Relaxed surfaces of AsHfC4Ti4 (P-6m2)

Miller indices refer to the conventional cell with roughly a = 3.2 Å, c = 27.1 Å. A slab's termination, or an adsorbate's site, needn't be the most stable one. Unless it was free, the lattice is the bulk crystal's, which may come from another functional.

A (0001) slab with As beyond the crystal's formula (As3C8Hf2Ti8), relaxed in r2SCAN:
21
Lattice="3.1691 0 0 -1.5845 2.7445 0 0 0 42.2169" pbc="T T F"
As 1.585 0.915 7.336
Hf 0 1.83 9.53
C 0 0 10.73
Ti 1.585 0.915 12.057
C 0 1.83 13.219
Ti 0 0 14.454
C 1.585 0.915 15.691
Ti 0 1.83 16.854
C 0 0 18.182
Ti 1.585 0.915 19.241
As 0 1.83 21.108
Ti 1.585 0.915 22.976
C 0 0 24.035
Ti 0 1.83 25.363
C 1.585 0.915 26.526
Ti 0 0 27.763
C 0 1.83 28.998
Ti 1.585 0.915 30.16
C 0 0 31.486
Hf 0 1.83 32.687
As 1.585 0.915 34.881
